Relaxed structures from a DFT study of an O vacancy near the interface of amorphous Al2O3 on amorphous InGa3Zn2O8

They can include metastable forms and reference structures, such as a clean host or a free molecule. Learned potentials proposed many of the starting structures, and made any amorphous part.

A reaction's end (Al52Ga30H2In10O157Zn20, charge +2), relaxed in r2SCAN:
271
Lattice="11 0 0 0 11 0 0 0 25.3497" pbc="T T T"
Ga 8.409 3.789 0.15
O 7.851 9.32 0.276
O 0.346 9.847 0.29
In 2.566 3.837 0.393
Zn 7.515 0.296 0.66
Zn 3.656 0.596 0.713
O 5.618 7.119 0.738
Ga 9.621 9.051 0.886
Ga 5.668 5.197 0.975
O 8.976 5.363 1.064
Ga 3.509 7.281 1.088
O 5.861 3.165 1.215
In 10.99 6.141 1.178
O 1.563 7.643 1.228
O 3.757 5.325 1.361
O 9.094 2.666 1.472
Zn 0.034 2.842 1.611
O 0.468 0.961 1.72
O 3.073 2.269 1.711
O 3.385 9.993 1.76
Zn 1.524 9.602 1.892
O 9.041 10.486 2.118
O 6.33 0.362 2.214
O 0.788 4.462 2.314
O 9.886 7.742 2.287
Zn 8.331 6.317 2.633
Ga 6.051 2.101 2.663
O 6.022 5.411 2.885
O 3.999 7.699 2.901
Ga 10.382 0.318 3.056
Zn 8.84 3.434 3.144
O 7.32 7.842 3.225
Zn 4.299 4.594 3.31
In 7.336 9.898 3.364
Ga 2.848 1.968 3.491
Ga 5.676 7.157 3.542
Ga 3.924 9.77 3.5
O 0.448 9.797 3.581
O 4.665 2.64 3.894
Ga 10.701 8.077 3.92
O 7.305 2.454 4.004
O 9.043 5.079 4.026
O 0.979 6.773 3.975
O 2.966 0.303 4.137
Ga 1.163 4.876 4.059
O 9.984 1.733 4.197
O 5.521 9.664 4.392
Zn 2.823 7.138 4.527
O 1.7 2.896 4.568
O 3.032 5.174 4.638
O 8.557 10.556 4.96
O 3.087 8.916 5.148
Zn 1.687 10.306 5.125
Ga 8.308 1.379 5.195
O 5.233 7.147 5.374
Ga 5.577 2.546 5.566
O 10.004 7.998 5.601
Zn 10.931 2.701 5.669
O 0.461 4.688 5.808
In 8.222 4.696 5.844
O 6.24 4.215 5.948
Ga 4.844 8.898 6.074
O 6.704 1.221 6.273
O 8.968 2.708 6.448
In 2.443 3.985 6.469
Zn 10.742 6.355 6.549
Zn 5.217 5.707 6.566
In 8.821 9.331 6.648
O 0.52 10.442 6.596
O 4.074 2.629 6.707
O 4.58 10.567 7.003
O 6.794 9.016 7.143
O 9.027 5.851 7.282
O 0.976 2.555 7.425
O 1.236 7.203 7.415
Ga 6.341 10.832 7.642
Zn 1.47 0.682 7.718
O 3.567 5.34 7.677
Ga 0.725 8.905 7.656
O 4.189 8.155 7.924
O 8.438 0.048 8.101
In 8.067 2.145 8.309
Ga 4.373 2.037 8.402
O 6.353 5.63 8.407
O 10.005 8.954 8.448
Ga 3.796 9.945 8.628
Zn 2.666 7.01 8.748
O 6.103 1.497 8.778
O 1.939 9.652 8.797
O 3.116 0.828 8.871
Zn 8.395 5.586 9.039
In 6.003 7.87 8.991
Ga 0.161 2.873 9.096
Ga 4.754 5.047 9.115
O 9.385 3.387 9.37
O 0.07 0.965 9.547
O 5.576 9.986 9.486
O 4.231 3.388 9.678
Ga 9.489 10.918 9.734
O 1.417 4.033 9.818
O 7.742 7.472 9.968
Ga 9.514 8.013 9.966
O 4.455 6.564 10.116
Zn 1.782 0.105 10.288
O 9.869 6.26 10.294
H 6.378 3.349 10.406
O 8.204 1.081 10.516
Zn 6.282 0.455 10.61
O 1.734 7.094 10.57
H 6.811 3.783 10.845
Ga 2.814 3.374 10.892
O 9.816 9.549 11.003
In 0.534 5.469 11.191
O 2.933 9.837 11.207
O 2.282 1.718 11.46
In 9.114 2.617 11.688
Zn 7.893 6.384 11.796
Ga 2.099 8.36 11.877
O 10.91 3.579 12.05
Ga 4.374 6.404 11.95
O 5.224 1.107 12.07
O 8.174 4.518 12.136
O 3.448 4.688 12.061
O 6.066 6.968 12.378
Zn 3.624 0.146 12.472
O 10.226 1.029 12.804
Ga 1.002 1.471 12.823
O 8.479 7.929 12.939
Ga 9.842 9.197 12.888
O 3.394 7.556 12.999
O 0.58 8.39 13.024
O 0.582 5.689 13.287
Ga 6.133 1.9 13.431
O 1.947 0.003 13.477
O 7.984 2.135 13.582
O 5.957 3.722 13.643
Ga 6.722 8.297 13.561
Zn 4.063 4.107 13.777
Al 7.801 4.126 13.83
O 6.536 10.095 13.768
Al 0.129 4.084 13.855
O 1.353 2.784 13.993
Al 0.679 7.101 14.288
O 9.697 10.059 14.493
Ga 9.406 0.963 14.602
O 9.498 4.014 14.581
O 7.489 5.651 14.772
Al 3.715 7.545 14.862
O 4.191 5.737 14.967
O 5.491 1.397 15.13
O 5.763 7.646 15.084
O 3.403 9.342 15.103
Al 2.026 10.481 15.144
O 2.072 6.84 15.277
Al 6.457 10.878 15.324
O 10.323 7.307 15.353
O 3.29 3.452 15.507
Al 5.865 5.82 15.609
Al 8.761 6.524 15.748
Al 1.489 2.524 15.793
O 0.823 4.314 15.795
Al 2.516 5.16 15.837
O 8.044 0.42 15.91
O 10.552 1.924 15.855
O 2.321 0.971 16.024
Al 9.97 9.016 15.998
O 0.714 9.66 16.04
O 8.271 8.252 16.085
Al 4.795 2.731 16.185
Al 9.827 3.578 16.373
O 5.835 4.158 16.463
O 5.765 9.825 16.528
Al 6.618 8.24 16.748
Al 4.103 9.385 16.752
O 9.03 5.198 16.922
O 8.134 2.892 16.956
O 4.075 7.658 16.983
O 6.732 6.396 17.166
Al 7.356 4.444 17.359
Al 8.03 1.234 17.491
O 2.638 5.312 17.581
O 4.375 1.973 17.676
O 1.617 2.591 17.746
O 2.954 10.224 17.659
Al 1.207 9.639 17.772
Al 2.753 1.049 17.913
Al 2.929 6.98 18.143
O 10.26 9.138 18.088
O 10.4 3.485 18.179
O 1.477 7.974 18.241
O 6.608 0.628 18.337
Al 1.293 4.345 18.36
O 9.443 0.837 18.483
Al 0.006 1.823 18.54
O 6.933 8.553 18.472
O 0.981 0.232 18.577
O 0.221 5.737 18.599
Al 9.556 5.067 18.945
Al 7.341 6.852 18.936
Al 10.843 7.444 18.964
O 7.596 4.796 19.078
O 9.089 6.877 19.076
Al 5.214 1.57 19.218
Al 9.552 10.268 19.347
Al 6.472 10.077 19.395
O 3.475 0.953 19.68
O 4.82 9.357 19.655
O 3.56 6.8 19.761
O 6.06 2.915 20.128
O 2.024 4.233 20.052
O 6.061 6.45 20.101
O 0.58 1.907 20.249
O 8.061 10.087 20.233
Al 1.098 0.157 20.477
Al 6.25 4.704 20.518
O 5.801 0.466 20.63
Al 5.008 7.837 20.643
O 2.211 9.74 20.596
O 9.886 4.693 20.664
O 0.277 7.499 20.688
Al 3.885 10.484 20.676
Al 3.057 5.496 20.814
O 10.55 10.327 20.772
Al 1.453 3.02 21.232
O 4.481 4.605 21.395
Al 6.669 1.816 21.469
Al 0.151 5.812 21.529
Al 1.84 8.137 21.527
O 6.35 8.584 21.631
O 8.358 2.306 21.941
O 1.907 6.243 21.914
O 3.696 8.165 21.901
Al 7.727 9.55 21.894
O 7.301 4.852 22.021
Al 8.979 4.163 22.113
O 1.125 0.397 22.285
O 2.811 2.433 22.268
O 0.559 3.984 22.362
O 4.035 10.905 22.491
Al 10.752 10.148 22.588
Al 4.249 3.39 22.661
O 9.22 9.026 22.72
O 5.73 2.441 22.846
O 9.901 5.989 22.788
O 7.228 0.061 22.872
Al 2.609 0.801 23.049
O 0.956 8.811 23.05
Al 8.571 1.331 23.438
Al 6.691 5.737 23.434
O 5.115 6.352 23.462
Al 9.353 7.438 23.538
Al 4.306 7.863 23.497
Al 5.494 10.761 23.526
O 10.066 0.438 23.891
O 9.389 3.673 23.887
Al 0.148 3.941 24.029
O 7.685 7.082 24.052
O 5.46 9.107 24.173
O 4.156 3.484 24.433
O 2.232 0.505 24.715
O 3.007 7.919 24.693
O 7.608 1.904 24.833
Al 5.795 2.571 24.756
O 6.739 4.536 24.808
Al 1.193 8.339 24.784
O 5.232 0.826 24.924
O 0.663 2.566 25.035
O 1.037 5.126 24.982
O 10.382 7.671 24.979
Al 6.654 8.146 25.065
Al 0.511 0.703 25.205

A reaction's end (Al52Ga30H2In10O157Zn20, charge +2), relaxed in HSE06:
271
Lattice="11 0 0 0 11 0 0 0 25.3497" pbc="T T T"
Ga 8.394 3.815 0.135
O 7.822 9.329 0.236
In 2.558 3.837 0.335
O 0.303 9.846 0.269
Zn 7.433 0.279 0.66
Zn 3.618 0.645 0.702
O 5.589 7.122 0.692
Ga 5.646 5.213 0.942
Ga 9.573 9.065 0.879
Ga 3.467 7.262 1.034
O 8.923 5.379 1.1
O 5.822 3.188 1.193
In 10.942 6.149 1.195
O 1.526 7.643 1.204
O 3.724 5.327 1.312
O 9.104 2.72 1.455
Zn 0.05 2.847 1.587
O 0.423 0.954 1.677
O 2.995 2.318 1.717
O 3.309 10.1 1.813
Zn 1.472 9.605 1.872
O 8.977 10.485 2.12
O 6.308 0.417 2.258
O 9.846 7.762 2.283
O 0.676 4.488 2.376
Zn 8.278 6.397 2.646
Ga 6.07 2.17 2.662
O 5.967 5.461 2.844
O 3.937 7.728 2.814
Ga 10.324 0.344 3.011
Zn 8.852 3.603 3.067
O 7.228 7.936 3.137
Zn 4.245 4.63 3.263
Ga 5.609 7.219 3.45
In 7.272 9.957 3.431
Ga 2.806 2.02 3.499
Ga 3.86 9.902 3.528
O 0.372 9.807 3.561
O 7.351 2.59 3.932
O 4.636 2.68 3.861
Ga 10.615 8.097 3.938
O 0.881 6.777 3.992
Ga 1.105 4.886 4.11
O 8.983 5.19 4.07
O 2.881 0.384 4.21
O 10.015 1.742 4.18
Zn 2.737 7.173 4.343
O 5.431 9.731 4.43
O 1.682 2.957 4.599
O 3.014 5.216 4.646
O 8.511 10.639 4.972
Ga 8.309 1.479 5.121
O 2.959 8.934 5.062
Zn 1.558 10.325 5.097
O 5.161 7.235 5.273
Ga 5.487 2.634 5.547
O 9.897 8.04 5.609
Zn 10.879 2.708 5.731
In 8.14 4.645 5.825
O 6.13 4.309 5.856
O 0.418 4.705 5.867
Ga 4.608 8.867 6.045
O 6.617 1.271 6.07
Zn 4.925 5.733 6.328
O 8.936 2.741 6.404
In 2.382 3.944 6.5
Zn 10.621 6.401 6.53
In 8.978 9.572 6.721
O 0.491 10.369 6.651
O 4.064 2.645 6.757
O 4.48 10.514 6.99
O 6.965 9.233 7.307
Ga 6.251 10.926 7.306
O 8.887 5.767 7.359
O 1.022 2.494 7.451
O 1.165 7.145 7.476
O 3.52 5.3 7.68
Ga 0.732 8.856 7.75
Zn 1.493 0.599 7.765
H 7.095 5.769 7.942
O 4.189 8.142 7.884
O 6.152 5.993 8.046
O 8.814 0.293 8.096
Ga 4.433 2.003 8.43
In 8.071 2.242 8.421
O 10.011 8.9 8.477
O 6.089 1.227 8.68
H 7.243 3.797 8.665
Zn 2.682 6.989 8.733
Ga 3.823 9.918 8.695
O 1.974 9.642 8.822
O 3.14 0.837 8.907
Ga 4.808 5.063 9.021
In 6.064 8.004 9.011
Zn 9.223 5.141 9.101
Ga 0.428 2.764 9.221
O 9.704 3.302 9.475
O 0.23 0.924 9.692
O 4.478 3.389 9.688
Ga 9.563 0.005 9.804
O 5.381 9.835 9.751
O 1.632 3.997 9.877
O 7.741 7.374 9.999
Ga 9.447 8.001 9.979
O 4.631 6.508 10.099
O 10.105 6.325 10.314
Zn 1.884 0.103 10.382
O 8.218 1.136 10.542
Zn 6.285 0.383 10.575
O 1.949 7.03 10.633
Ga 3.042 3.348 10.926
O 9.768 9.554 11.014
In 0.72 5.451 11.259
O 2.936 9.824 11.301
O 2.417 1.747 11.538
In 9.179 2.632 11.737
Zn 7.81 6.338 11.76
Ga 4.398 6.42 11.925
Ga 2.14 8.34 11.941
O 5.298 1.089 12.088
O 10.963 3.627 12.079
O 8.158 4.476 12.114
O 3.551 4.691 12.087
O 6.063 6.959 12.44
Zn 3.711 0.111 12.537
O 10.306 1.078 12.827
Ga 1.091 1.488 12.865
O 8.486 7.891 12.943
Ga 9.841 9.15 12.887
O 3.431 7.531 13.041
O 0.594 8.361 13.032
O 0.682 5.685 13.34
O 2.009 0.023 13.532
Ga 6.195 1.88 13.451
O 8.041 2.121 13.615
Ga 6.748 8.28 13.587
O 6.006 3.693 13.689
Zn 4.131 4.129 13.82
Al 7.829 4.126 13.831
O 6.551 10.073 13.807
Al 0.166 4.093 13.88
O 1.385 2.805 14.036
Al 0.716 7.103 14.327
O 9.716 10.055 14.473
Ga 9.442 0.965 14.605
O 9.531 4.04 14.589
O 7.511 5.64 14.793
Al 3.748 7.536 14.901
O 4.215 5.735 15.019
O 5.528 1.386 15.147
O 5.788 7.638 15.12
O 3.427 9.335 15.133
Al 2.058 10.483 15.188
O 2.101 6.844 15.326
O 10.337 7.308 15.359
Al 6.485 10.865 15.354
O 3.321 3.454 15.534
Al 5.893 5.814 15.637
Al 1.508 2.533 15.826
O 0.847 4.315 15.847
Al 8.778 6.519 15.762
O 8.078 0.405 15.926
O 10.569 1.933 15.867
Al 2.546 5.155 15.869
Al 9.981 9.02 15.982
O 0.72 9.664 16.05
O 2.332 0.98 16.057
O 8.292 8.249 16.097
Al 4.824 2.722 16.2
Al 9.852 3.58 16.383
O 5.859 4.152 16.489
O 5.784 9.819 16.558
Al 6.638 8.233 16.763
Al 4.122 9.378 16.783
O 9.052 5.196 16.937
O 8.162 2.891 16.965
O 4.094 7.655 17.012
O 6.762 6.39 17.181
Al 7.384 4.439 17.367
Al 8.052 1.233 17.495
O 2.65 5.311 17.61
O 4.392 1.961 17.684
O 2.951 10.22 17.658
O 1.631 2.589 17.772
Al 1.205 9.638 17.784
Al 2.766 1.047 17.926
O 10.273 9.137 18.102
O 10.419 3.489 18.193
Al 2.931 6.982 18.154
O 6.631 0.63 18.347
O 1.483 7.976 18.255
Al 1.29 4.348 18.359
O 9.461 0.84 18.49
Al 0.02 1.825 18.547
O 6.94 8.541 18.488
O 0.987 0.231 18.59
O 0.226 5.742 18.612
Al 7.35 6.841 18.946
Al 9.566 5.07 18.952
Al 10.846 7.447 18.97
O 7.604 4.792 19.087
O 9.096 6.873 19.087
Al 5.229 1.558 19.221
Al 9.561 10.271 19.346
Al 6.479 10.072 19.399
O 4.82 9.361 19.644
O 3.49 0.945 19.681
O 3.567 6.804 19.77
O 6.06 2.911 20.133
O 2.014 4.243 20.061
O 6.065 6.445 20.107
O 8.07 10.092 20.23
O 0.583 1.906 20.259
Al 1.092 0.157 20.482
Al 6.249 4.699 20.512
O 5.813 0.461 20.632
Al 5.009 7.84 20.632
O 2.205 9.745 20.6
O 9.889 4.69 20.672
O 0.277 7.499 20.691
Al 3.88 10.474 20.673
Al 3.055 5.5 20.815
O 10.547 10.326 20.774
Al 1.444 3.031 21.232
O 4.476 4.597 21.39
Al 6.672 1.815 21.466
Al 0.153 5.815 21.527
Al 1.832 8.141 21.523
O 6.345 8.602 21.611
O 1.909 6.253 21.914
O 3.691 8.188 21.887
Al 7.721 9.561 21.886
O 8.349 2.313 21.953
O 7.292 4.853 22.018
Al 8.969 4.174 22.112
O 1.11 0.39 22.288
O 2.797 2.428 22.26
O 0.568 4.002 22.369
O 4.026 10.918 22.483
Al 4.245 3.369 22.636
Al 10.738 10.147 22.582
O 9.207 9.032 22.714
O 5.72 2.421 22.842
O 9.899 5.998 22.781
O 7.219 0.066 22.872
Al 2.593 0.798 23.037
O 0.932 8.806 23.046
Al 8.55 1.332 23.442
Al 6.67 5.747 23.414
O 5.103 6.376 23.439
Al 9.34 7.444 23.525
Al 4.287 7.881 23.483
Al 5.483 10.779 23.512
O 10.05 0.448 23.877
O 9.377 3.698 23.884
Al 0.13 3.953 24.025
O 7.669 7.087 24.027
O 5.438 9.123 24.155
O 4.146 3.477 24.406
O 2.213 0.509 24.701
Al 5.79 2.574 24.744
O 2.977 7.929 24.673
O 7.592 1.909 24.836
O 6.723 4.547 24.79
Al 1.148 8.337 24.776
O 5.227 0.827 24.932
O 0.663 2.572 25.008
O 1 5.118 25.018
O 10.346 7.668 24.98
Al 6.632 8.15 25.03
Al 0.485 0.706 25.174

A reaction's end (Al52Ga30H2In10O157Zn20, charge +2), relaxed in HSE06:
271
Lattice="11 0 0 0 11 0 0 0 25.3497" pbc="T T T"
Ga 8.419 3.812 0.139
O 7.831 9.32 0.266
O 0.348 9.851 0.28
In 2.582 3.833 0.366
Zn 7.271 0.239 0.536
Zn 3.653 0.607 0.7
O 5.61 7.116 0.689
Ga 9.61 9.063 0.89
Ga 5.67 5.205 0.957
O 8.975 5.395 1.03
Ga 3.514 7.272 1.06
O 5.863 3.161 1.201
In 10.986 6.145 1.154
O 1.568 7.637 1.201
O 3.762 5.322 1.322
O 9.116 2.716 1.459
Zn 0.052 2.854 1.583
O 0.46 0.968 1.698
O 3.067 2.285 1.707
O 3.382 10.019 1.767
Zn 1.529 9.592 1.878
O 6.327 0.368 2.229
O 9.066 10.434 2.155
O 0.762 4.487 2.319
O 9.909 7.737 2.278
Zn 8.348 6.325 2.629
Ga 6.071 2.112 2.657
O 6.017 5.431 2.852
O 4.01 7.7 2.861
Ga 10.392 0.32 3.038
Zn 8.852 3.427 3.147
O 7.317 7.861 3.173
Zn 4.31 4.602 3.291
In 7.361 9.907 3.356
Ga 2.865 1.982 3.492
Ga 5.684 7.179 3.515
Ga 3.942 9.805 3.494
O 0.466 9.804 3.577
O 4.683 2.652 3.885
Ga 10.703 8.093 3.915
O 7.316 2.453 3.998
Ga 1.172 4.902 4.049
O 9.022 5.079 4.027
O 0.984 6.796 3.993
O 2.984 0.325 4.141
O 9.992 1.722 4.195
O 5.541 9.656 4.364
Zn 2.841 7.153 4.476
O 1.716 2.911 4.564
O 3.039 5.184 4.613
O 8.535 10.564 4.982
O 3.117 8.925 5.114
Zn 1.706 10.295 5.113
Ga 8.313 1.385 5.195
O 5.254 7.158 5.347
Ga 5.581 2.564 5.567
O 9.986 8.016 5.588
Zn 10.938 2.721 5.663
O 0.478 4.703 5.793
In 8.223 4.689 5.838
O 6.247 4.231 5.939
Ga 4.865 8.903 6.045
O 6.707 1.244 6.272
O 8.968 2.713 6.442
In 2.45 3.995 6.447
Zn 10.749 6.375 6.535
Zn 5.215 5.727 6.553
O 0.575 10.442 6.614
O 4.084 2.652 6.709
In 8.827 9.344 6.656
O 4.6 10.571 6.971
O 6.811 9.04 7.148
O 9.041 5.823 7.271
O 0.984 2.585 7.431
O 1.212 7.225 7.447
Ga 6.348 10.852 7.626
Zn 1.467 0.716 7.729
O 3.555 5.348 7.657
Ga 0.732 8.929 7.697
O 4.2 8.165 7.898
O 8.456 0.064 8.116
In 8.09 2.145 8.309
Ga 4.385 2.058 8.403
O 6.316 5.679 8.391
O 10.004 8.965 8.46
Ga 3.808 9.959 8.579
O 3.132 0.832 8.849
O 6.118 1.516 8.77
Zn 2.651 7.038 8.762
O 1.977 9.631 8.831
Zn 8.338 5.692 9.004
In 5.983 7.903 8.984
Ga 0.177 2.871 9.109
Ga 4.727 5.078 9.102
O 9.406 3.339 9.382
O 0.1 0.953 9.541
O 5.562 10.007 9.467
O 4.224 3.412 9.668
Ga 9.504 10.941 9.754
O 1.407 4.036 9.859
O 7.722 7.499 9.941
Ga 9.493 8.041 9.985
O 4.438 6.586 10.116
Zn 1.833 0.109 10.301
H 6.395 3.422 10.35
O 9.818 6.288 10.345
O 8.215 1.08 10.543
Zn 6.285 0.469 10.606
O 1.714 7.081 10.601
H 6.826 3.827 10.818
Ga 2.821 3.387 10.906
O 9.804 9.561 11.022
In 0.492 5.475 11.201
O 2.917 9.828 11.267
O 2.287 1.732 11.475
In 9.115 2.614 11.71
Zn 7.907 6.376 11.826
Ga 2.092 8.342 11.905
Ga 4.378 6.411 11.951
O 5.246 1.089 12.098
O 10.886 3.599 12.066
O 3.493 4.683 12.067
O 8.153 4.496 12.159
O 6.068 6.972 12.382
Zn 3.65 0.114 12.513
O 10.249 1.046 12.83
Ga 1.026 1.47 12.852
O 8.47 7.936 12.947
Ga 9.841 9.187 12.907
O 3.396 7.54 13.018
O 0.574 8.382 13.048
O 0.573 5.689 13.298
O 1.97 0.021 13.521
Ga 6.149 1.881 13.46
O 7.996 2.12 13.601
Ga 6.716 8.292 13.576
O 5.97 3.696 13.69
Zn 4.085 4.114 13.793
O 6.527 10.084 13.8
Al 0.119 4.083 13.861
Al 7.803 4.112 13.854
O 1.35 2.799 14.008
Al 0.674 7.09 14.306
O 9.696 10.059 14.504
Ga 9.413 0.966 14.615
O 9.499 4.013 14.602
O 7.494 5.642 14.795
Al 3.712 7.533 14.885
O 4.196 5.733 14.992
O 5.771 7.636 15.103
O 3.406 9.332 15.119
O 5.497 1.385 15.153
Al 2.036 10.479 15.177
O 2.071 6.822 15.286
O 10.316 7.302 15.365
Al 6.461 10.868 15.353
O 3.297 3.449 15.518
Al 5.87 5.815 15.629
Al 1.485 2.528 15.806
O 0.826 4.31 15.822
Al 8.756 6.521 15.775
O 8.047 0.419 15.924
O 10.554 1.926 15.868
Al 2.52 5.149 15.852
O 2.317 0.978 16.043
Al 9.973 9.012 16.001
O 8.277 8.25 16.107
O 0.713 9.655 16.05
Al 4.8 2.728 16.198
Al 9.835 3.575 16.388
O 5.839 4.155 16.486
O 5.767 9.811 16.55
Al 6.624 8.232 16.765
Al 4.105 9.371 16.768
O 9.036 5.193 16.941
O 8.143 2.891 16.974
O 4.067 7.647 16.987
O 6.743 6.391 17.177
Al 7.364 4.44 17.369
Al 8.033 1.232 17.502
O 2.635 5.308 17.592
O 2.944 10.22 17.649
O 4.379 1.967 17.686
O 1.619 2.588 17.759
Al 1.203 9.634 17.78
Al 2.756 1.047 17.917
Al 2.922 6.974 18.148
O 10.268 9.134 18.098
O 10.41 3.488 18.19
O 6.615 0.621 18.349
O 1.478 7.972 18.253
Al 1.284 4.343 18.358
O 9.454 0.841 18.481
Al 0.014 1.823 18.54
O 6.925 8.536 18.491
O 0.98 0.228 18.583
O 0.221 5.739 18.608
Al 9.559 5.07 18.948
Al 7.344 6.84 18.949
Al 10.842 7.444 18.973
O 7.594 4.798 19.087
O 9.091 6.874 19.081
Al 5.222 1.555 19.222
Al 9.567 10.276 19.342
Al 6.474 10.063 19.416
O 4.807 9.359 19.634
O 3.481 0.941 19.678
O 3.572 6.794 19.757
O 6.064 2.907 20.131
O 2.023 4.238 20.05
O 6.069 6.446 20.121
O 0.587 1.905 20.249
O 8.078 10.096 20.221
Al 1.096 0.157 20.475
Al 6.251 4.696 20.52
O 5.81 0.459 20.636
Al 5.01 7.842 20.626
O 2.202 9.736 20.593
O 9.888 4.695 20.667
O 0.275 7.495 20.693
Al 3.872 10.468 20.666
Al 3.063 5.495 20.809
O 10.551 10.329 20.773
Al 1.456 3.025 21.222
O 4.481 4.591 21.39
Al 6.684 1.81 21.463
Al 0.158 5.808 21.527
Al 1.836 8.137 21.523
O 6.348 8.637 21.583
O 8.364 2.311 21.936
O 1.914 6.248 21.904
O 3.698 8.181 21.884
Al 7.743 9.565 21.878
O 7.303 4.843 22.021
Al 8.982 4.165 22.11
O 1.124 0.394 22.279
O 2.808 2.43 22.257
O 0.571 3.993 22.353
O 4.028 10.912 22.477
Al 4.254 3.367 22.642
Al 10.753 10.15 22.584
O 9.223 9.028 22.71
O 5.728 2.415 22.838
O 9.912 5.987 22.789
O 7.244 0.069 22.863
Al 2.603 0.802 23.035
O 0.954 8.811 23.045
Al 8.588 1.355 23.441
Al 6.69 5.74 23.42
O 5.125 6.373 23.421
Al 9.362 7.442 23.526
Al 4.304 7.874 23.48
Al 5.502 10.764 23.471
O 10.075 0.445 23.877
O 9.398 3.663 23.876
Al 0.155 3.937 24.016
O 7.688 7.088 24.02
O 5.47 9.115 24.137
O 4.163 3.457 24.414
O 2.241 0.511 24.7
Al 5.815 2.58 24.74
O 3.011 7.931 24.677
O 7.609 1.92 24.819
O 6.736 4.543 24.797
Al 1.189 8.348 24.777
O 5.287 0.793 24.924
O 0.681 2.563 25.013
O 1.042 5.108 24.984
O 10.376 7.686 24.971
Al 6.652 8.14 25.03
Al 0.514 0.703 25.191
